Relaxed structures: amorphous W53Ir40Pt7

A learned potential made each cell by melting and quenching, and DFT then relaxed it at 0 K.

A cell of the glass, with its volume free (40 Ir, 7 Pt and 53 W atoms), relaxed in r2SCAN:
100
Lattice="11.6438 0 0 0 11.6438 0 0 0 11.6438" pbc="T T T"
Pt 8.978 6.441 0.077
W 11.179 7.784 0.149
Ir 2.939 8.684 0.195
Ir 1.652 3.469 0.293
W 1.941 6.22 0.476
Ir 11.123 5.088 0.611
Ir 9.832 9.927 0.906
Ir 3.934 2.021 0.969
Ir 7.288 8.251 0.954
Ir 5.277 9.947 1.156
W 4.718 7.014 1.293
W 6.24 0.899 1.441
W 3.025 11.224 1.572
W 8.725 3.507 1.696
Ir 0.477 11.465 1.751
W 11.182 2.609 1.858
Pt 9.128 0.801 2.04
Ir 6.075 3.512 2.085
W 3.634 4.409 2.204
Ir 7.431 5.869 2.237
Ir 0.149 7.288 2.513
Ir 1.064 4.711 2.619
W 9.175 7.911 2.691
W 1.926 2.117 2.8
W 7.704 10.306 2.767
Ir 3.604 9.031 3.049
W 2.68 6.716 3.085
W 10.132 5.346 3.177
W 6.033 8.348 3.43
W 10.637 9.894 3.501
Pt 4.394 2.134 3.621
Ir 5.198 11.18 3.7
W 7.064 1.457 3.854
Ir 5.276 5.653 3.906
W 11.51 0.781 4.033
W 9.575 2.58 4.213
W 2.295 11.261 4.209
W 7.515 4.091 4.278
W 1.402 8.789 4.463
Ir 0.298 3.308 4.696
W 8.051 6.595 4.72
Ir 9.1 0.026 4.828
W 2.991 4.248 4.821
Ir 8.088 9.243 5.104
W 0.887 6.005 5.204
Ir 3.532 7.123 5.448
W 10.583 7.908 5.367
W 4.509 9.632 5.618
Ir 5.597 3.212 5.739
Ir 9.971 5.087 5.693
W 4.116 0.857 5.921
Ir 6.093 7.464 5.989
Pt 11.617 10.531 6.077
Pt 6.635 11.584 6.138
W 1.54 1.423 6.292
W 10.672 1.542 6.617
W 8.057 2.297 6.564
W 4.863 5.389 6.93
Ir 7.487 4.932 6.98
Ir 1.276 8.15 6.954
W 2.462 10.542 6.979
W 0.733 3.987 7.083
Ir 3.328 3.225 7.15
Pt 9.06 10.599 7.28
W 8.732 7.49 7.358
W 2.42 5.968 7.731
W 6.732 9.272 7.71
Ir 11.179 6.275 7.881
W 5.48 1.907 8.023
Ir 9.98 3.81 8.035
Ir 3.83 8.383 8.016
Ir 4.896 10.998 8.207
W 10.843 8.886 8.267
Ir 6.275 6.826 8.569
W 0.411 11.55 8.604
Ir 2.937 1.128 8.808
Ir 9.581 1.331 8.916
Ir 7.634 3.066 9.064
W 7.32 11.638 9.137
W 0.504 2.429 9.313
W 8.686 5.658 9.277
Ir 2.869 4.009 9.529
W 2.789 10.131 9.639
Ir 1.309 7.651 9.797
W 0.598 5.091 9.906
Ir 9.722 10.539 9.874
W 3.865 6.668 10.007
W 8.143 8.549 10.009
W 5.486 9.131 10.281
Ir 5.577 2.315 10.494
W 9.946 3.365 10.762
Ir 4.493 11.639 10.855
W 6.356 6.434 11.021
Pt 0.561 10.063 10.958
W 1.9 1.006 11.173
W 10.849 0.82 11.327
Ir 8.066 1.612 11.276
Ir 7.183 4.18 11.389
W 4.474 4.506 11.451
W 7.512 10.74 11.62

A cell of the glass, with its volume free (40 Ir, 7 Pt and 53 W atoms), relaxed in r2SCAN:
100
Lattice="11.6268 0 0 0 11.6268 0 0 0 11.6268" pbc="T T T"
Ir 5.657 9.433 0.046
Pt 1.329 0.111 0.346
W 0.891 5.387 0.43
Ir 2.386 7.674 0.399
W 0.819 2.782 0.655
Ir 11.409 8.018 0.769
Ir 3.212 3.797 0.901
Ir 7.556 7.627 1.073
W 9.848 1.603 1.299
W 3.436 9.814 1.303
W 8.028 10.337 1.296
W 10.858 10.524 1.415
Ir 5.753 2.697 1.492
W 9.793 6.188 1.544
Pt 5.487 11.607 1.559
Ir 6.037 5.4 1.691
W 8.324 3.905 1.823
W 3.221 1.395 1.979
W 3.416 6.012 2.144
W 7.653 1.253 2.496
Ir 5.317 8.096 2.467
Ir 0.256 1.328 2.734
Ir 10.871 4.153 2.699
Ir 0.808 6.464 2.749
Pt 1.809 10.94 2.986
Pt 1.78 3.499 3.235
Ir 2.589 8.277 3.233
W 7.843 6.274 3.404
W 8.829 8.774 3.354
Ir 11.534 9.021 3.392
Ir 4.347 3.73 3.462
Ir 6.889 10.576 3.72
Ir 9.7 11.309 3.667
W 4.342 10.251 3.823
W 5.177 1.248 3.891
W 6.956 3.528 4.061
W 9.632 2.356 4.199
W 5.329 5.985 4.268
W 10.485 6.852 4.409
Ir 2.79 5.74 4.681
Pt 6.566 8.197 4.903
Ir 9.265 4.773 5.029
W 0.343 4.607 5.138
W 0.602 1.938 5.222
Ir 7.361 0.954 5.266
W 1.789 9.759 5.291
Pt 3.137 0.533 5.368
Ir 0.992 7.282 5.734
W 2.861 3.402 5.848
W 3.847 8.122 5.755
W 10.744 9.727 5.835
Ir 9.955 0.704 6.227
W 5.403 2.803 6.196
W 7.004 5.457 6.215
Ir 8.849 7.58 6.206
W 8.185 10.16 6.194
W 5.498 10.599 6.238
Ir 8.165 2.973 6.627
W 4.499 5.595 6.827
Ir 0.838 11.596 6.812
W 10.802 3.102 7.255
W 10.757 5.928 7.456
W 6.283 8.212 7.525
Ir 3.149 10.268 7.496
W 1.852 5.581 7.629
W 6.627 0.843 7.784
W 3.921 1.157 7.855
W 0.988 8.733 7.889
Ir 1.572 2.556 7.96
Ir 8.181 6.286 8.431
W 3.635 7.628 8.393
W 10.025 8.457 8.38
Ir 3.935 3.756 8.52
W 6.68 3.833 8.519
W 10.578 11.118 8.533
Ir 8.961 1.502 8.702
Ir 8.05 10.286 8.83
Ir 5.344 10.18 9.035
W 9.36 4.031 9.188
Ir 5.574 6.162 9.212
W 1.673 0.021 9.267
Ir 0.362 4.464 9.474
W 0.907 7.153 9.849
Ir 5.452 1.825 9.911
Ir 11.464 1.829 10.037
W 7.231 8.145 10.02
W 3.013 9.434 10.158
Ir 2.979 5.506 10.299
W 2.696 2.22 10.376
W 0.137 9.785 10.445
W 10.03 6.563 10.468
W 6.889 11.594 10.801
Ir 9.493 0.087 10.906
W 5.268 4.1 10.946
W 7.687 5.388 11.034
Ir 3.917 0.068 11.057
Pt 7.827 2.548 11.11
Ir 9.357 9.049 11.095
Ir 10.194 3.925 11.592
W 4.939 6.966 11.573

A cell of the glass, with its volume free (40 Ir, 7 Pt and 53 W atoms), relaxed in r2SCAN:
100
Lattice="11.614 0 0 0 11.614 0 0 0 11.614" pbc="T T T"
W 4.264 8.47 0.178
W 10.861 10.57 0.247
W 5.954 10.714 0.186
W 11.542 1.736 0.268
W 7.353 3.295 0.466
W 2.803 6.121 0.496
W 3.391 0.755 0.794
Ir 10.284 8.015 0.817
Ir 8.64 5.859 1.097
Pt 8.451 10.095 1.079
W 5.965 6.464 1.229
Ir 2.525 3.458 1.409
Ir 9.841 3.455 1.46
W 1.367 8.176 1.535
W 11.338 5.626 1.571
Ir 7.299 0.938 1.67
Ir 1.199 11.187 1.752
W 3.534 10.069 2.139
W 9.902 0.686 2.212
W 4.979 2.378 2.158
Ir 6.146 9.027 2.166
Ir 4.5 4.898 2.629
W 0.578 2.508 2.718
Ir 7.268 4.12 2.827
Ir 3.898 7.613 2.837
W 8.428 7.882 2.868
W 10.585 9.883 2.988
W 2.05 5.809 3.096
Ir 5.332 0.043 3.169
W 2.68 0.879 3.578
W 9.425 5.403 3.594
W 7.948 10.782 3.551
W 11.143 7.348 3.708
W 6.421 6.326 3.937
Pt 1.529 9.362 3.931
Pt 9.852 2.624 4.124
Ir 2.913 3.361 4.09
Ir 0.08 0.426 4.208
W 7.234 1.818 4.192
Ir 0.257 4.493 4.393
Ir 4.375 9.696 4.685
W 5.439 3.722 4.793
Ir 6.781 8.841 4.782
Ir 3.905 6.004 5.072
Pt 9.413 9.025 5.254
Ir 9.223 0.346 5.404
W 4.482 1.389 5.542
Ir 1.304 6.869 5.453
Ir 8.154 4.244 5.558
Pt 2.291 11.231 5.845
Ir 6.467 11.36 5.775
Ir 1.416 2.385 5.998
W 7.962 6.889 6.035
W 10.459 6.103 6.216
W 2.812 8.644 6.378
W 0.154 9.291 6.374
W 10.461 3.378 6.595
W 5.278 7.819 6.681
W 6.987 2.213 6.848
Ir 3.693 3.618 6.845
Pt 5.97 5.228 6.842
W 11.559 0.572 6.927
W 1.359 4.78 6.9
Ir 7.375 9.38 7.374
W 4.526 10.607 7.47
W 9.637 10.614 7.531
Ir 3.483 6.243 7.728
Ir 9.638 7.89 7.911
W 2.467 1.131 8.077
Ir 9.248 1.704 8.059
W 8.542 4.671 8.158
W 0.95 7.35 8.251
W 1.379 10.301 8.402
Ir 4.842 1.706 8.496
W 6.778 0.076 8.634
Ir 7.185 6.998 8.579
Ir 11.102 5.096 8.84
W 0.448 2.568 8.886
W 5.09 4.174 9.031
Ir 3.441 8.596 8.951
Ir 7.239 2.722 9.422
W 5.939 9.207 9.469
Ir 10.735 0.178 9.575
W 2.294 4.975 9.601
W 11.086 8.973 9.767
Pt 8.533 10.102 9.958
W 4.907 6.646 10.09
Ir 4.037 10.988 10.086
W 9.443 6.614 10.242
W 9.759 3.202 10.294
Ir 1.556 0.347 10.51
W 2.987 2.631 10.499
Ir 7.179 5.232 10.526
Ir 0.574 6.852 10.832
W 1.844 9.393 10.947
W 8.583 0.941 11.06
Ir 5.589 1.554 11.152
Ir 0.507 4.132 11.204
W 7.395 8.014 11.368
Ir 4.724 4.301 11.568

A cell of the glass, with its volume free (40 Ir, 7 Pt and 53 W atoms), relaxed in r2SCAN:
100
Lattice="11.6106 0 0 0 11.6106 0 0 0 11.6106" pbc="T T T"
Ir 9.384 1.445 0.042
W 9.096 6.248 0.112
Ir 1.192 8.941 0.067
Ir 4.042 11.497 0.122
W 4.621 4.503 0.35
W 0.209 2.3 1.022
W 3.494 8.861 1.135
W 8.782 10.721 1.148
Ir 9.644 3.921 1.198
W 6.239 9.401 1.271
Ir 1.951 4.389 1.371
Ir 11.344 7.054 1.416
Ir 3.087 2.144 1.454
W 1.768 11.377 1.554
W 5.579 1.612 1.665
W 6.497 6.783 1.72
W 7.125 4.22 1.923
W 8.908 8.301 1.901
Ir 3.685 6.305 2.096
W 8.167 1.777 2.286
Ir 11.336 9.603 2.28
Ir 10.542 0.541 2.604
Ir 4.348 10.748 2.645
W 0.042 4.976 2.873
W 4.814 3.849 3.016
W 8.926 5.874 2.976
W 1.705 8.066 3.1
Ir 6.974 11.148 3.13
Ir 1.134 1.8 3.526
Ir 4.727 8.239 3.473
Pt 10.174 2.981 3.634
W 3.643 1.203 3.84
Ir 7.327 8.468 3.891
W 2.437 4.01 4.036
W 9.444 10.158 4.072
Pt 1.625 10.697 4.108
Ir 6.137 5.946 4.177
W 10.522 7.602 4.166
Ir 6.117 1.698 4.303
W 7.676 3.733 4.596
Ir 8.832 0.97 4.768
Ir 1.015 6.229 4.927
W 3.666 6.232 4.952
W 4.229 10.336 5.156
Pt 10.149 5.077 5.308
W 11.369 0.616 5.404
Ir 4.777 3.647 5.632
Ir 2.285 8.603 5.658
W 6.847 10.742 5.706
W 0.335 3.377 5.768
W 8.024 6.395 5.828
Ir 2.55 2.072 5.925
W 5.754 8.146 6.026
W 11.335 9.568 6.013
Ir 8.761 8.723 6.176
W 4.868 0.939 6.544
Ir 7.396 1.913 6.682
W 2.326 4.612 6.931
Ir 2.017 11.062 6.864
W 5.939 5.37 7.106
W 10.889 6.88 7.121
Ir 8.958 11.358 7.203
Ir 10.435 1.996 7.379
W 8.574 4.283 7.444
W 3.484 7.093 7.431
W 4.326 9.654 7.681
Ir 3.765 2.92 8.145
W 1.068 8.661 8.106
W 1.381 1.73 8.196
W 7.266 9.379 8.23
W 11.217 4.461 8.308
Ir 9.971 9.03 8.444
Ir 6.474 0.147 8.566
W 11.251 11.301 8.588
Pt 6.29 3.287 8.794
W 8.566 6.542 8.818
Ir 1.627 6.114 8.894
Ir 5.768 7.334 8.868
Pt 3.808 0.377 8.959
W 8.488 1.815 9.149
W 4.19 5.203 9.463
W 1.82 10.565 9.738
Ir 11.025 7.032 9.825
Ir 3.107 8.266 9.794
Ir 11.26 2.34 9.98
Pt 8.823 10.875 9.995
Pt 9.221 4.17 10.142
Ir 5.301 9.752 10.171
W 2.172 3.762 10.284
W 6.815 5.431 10.533
W 4.582 2.265 10.615
Ir 1.985 1.273 10.821
W 7.516 8.371 10.801
W 10.202 8.961 11.203
Ir 7.023 2.79 11.329
Ir 11.604 4.864 11.258
W 6.72 0.078 11.406
Ir 4.944 7.182 11.37
W 11.364 11.403 11.424
W 2.121 6.503 11.578

A cell of the glass, with its volume free (40 Ir, 7 Pt and 53 W atoms), relaxed in r2SCAN:
100
Lattice="11.6473 0 0 0 11.6473 0 0 0 11.6473" pbc="T T T"
Ir 6.529 9.247 0.19
Pt 3.706 9.972 0.172
W 4.544 7.486 0.42
W 0.821 5.345 0.55
Ir 8.349 2.083 0.596
W 0.871 2.611 0.569
Ir 5.932 5.302 0.598
Pt 1.509 11.604 0.561
W 5.671 2.831 1.142
W 10.537 0.641 1.21
W 6.117 0.045 1.261
W 11.337 7.887 1.272
Ir 3.2 5.5 1.418
W 8.35 4.845 1.583
W 8.552 10.607 1.784
Ir 3.171 2.589 1.997
W 8.788 7.711 2.157
Ir 10.314 2.966 2.398
Ir 10.65 5.616 2.382
W 2.41 8.966 2.4
Ir 5.036 9.393 2.418
W 3.583 0.029 2.457
W 6.369 6.949 2.653
Pt 11.313 10.057 2.789
W 0.807 1.171 3.02
W 7.903 2.08 3.086
W 1.121 3.862 3.135
Pt 1.343 6.638 3.106
Ir 6.421 4.414 3.166
W 5.369 1.918 3.725
W 3.861 4.431 3.721
Ir 3.835 7.257 3.67
Ir 9.926 0.537 3.838
W 6.483 11.137 3.857
Ir 8.997 4.522 4.227
W 10.622 7.668 4.237
Ir 8.851 9.702 4.182
W 1.794 10.573 4.369
W 2.906 1.638 4.569
Ir 5.956 8.589 4.725
Pt 8.061 7.046 4.826
Ir 11.593 5.354 5.034
W 10.724 2.791 5.106
Ir 4.177 10.475 5.096
W 1.504 8.022 5.316
Ir 5.547 5.876 5.355
W 7.849 1.279 5.585
W 6.916 3.696 5.573
W 11.116 10.08 5.616
Ir 0.483 0.812 5.699
W 2.731 5.646 5.726
Ir 1.527 3.37 5.987
W 5.288 0.954 6.199
Ir 4.378 3.469 6.214
Ir 7.254 10.375 6.285
W 4.048 8.039 6.368
W 9.629 5.969 6.613
W 9.123 8.793 6.788
Ir 9.107 3.356 6.963
W 2.705 0.774 7.099
Ir 9.748 0.492 7.167
Ir 2.2 9.717 7.207
W 6.583 7.693 7.257
W 0.594 5.649 7.517
Ir 11.574 8.151 7.497
W 4.877 10.434 7.719
W 11.633 2.463 7.901
Ir 6.537 2.643 7.895
W 4.6 5.857 7.886
Pt 7.365 5.27 7.994
Ir 0.452 11.492 8.221
W 7.434 0.268 8.33
W 2.812 3.865 8.269
W 4.34 1.8 8.883
Ir 10.124 4.762 8.993
W 9.094 7.206 8.955
Ir 7.223 9.323 9.111
Ir 9.895 10.078 9.059
W 4.032 8.397 9.174
W 8.987 2.24 9.398
Ir 2.986 11.017 9.467
W 0.986 9.332 9.611
W 1.715 1.627 9.79
Ir 0.867 4.235 9.849
Ir 5.252 4.215 9.801
Pt 0.228 6.829 9.852
Ir 6.044 6.823 9.993
W 3.09 6.074 10.197
Ir 10.923 0.912 10.339
W 5.558 11.061 10.25
Ir 6.436 1.833 10.525
W 7.749 4.413 10.556
W 8.366 11.398 10.858
W 3.243 3.612 11.205
W 8.895 8.651 11.191
W 10.283 3.534 11.343
Ir 3.873 1.066 11.501
Ir 9.75 6.225 11.459
Ir 1.888 8.028 11.596
Ir 10.985 10.022 11.582
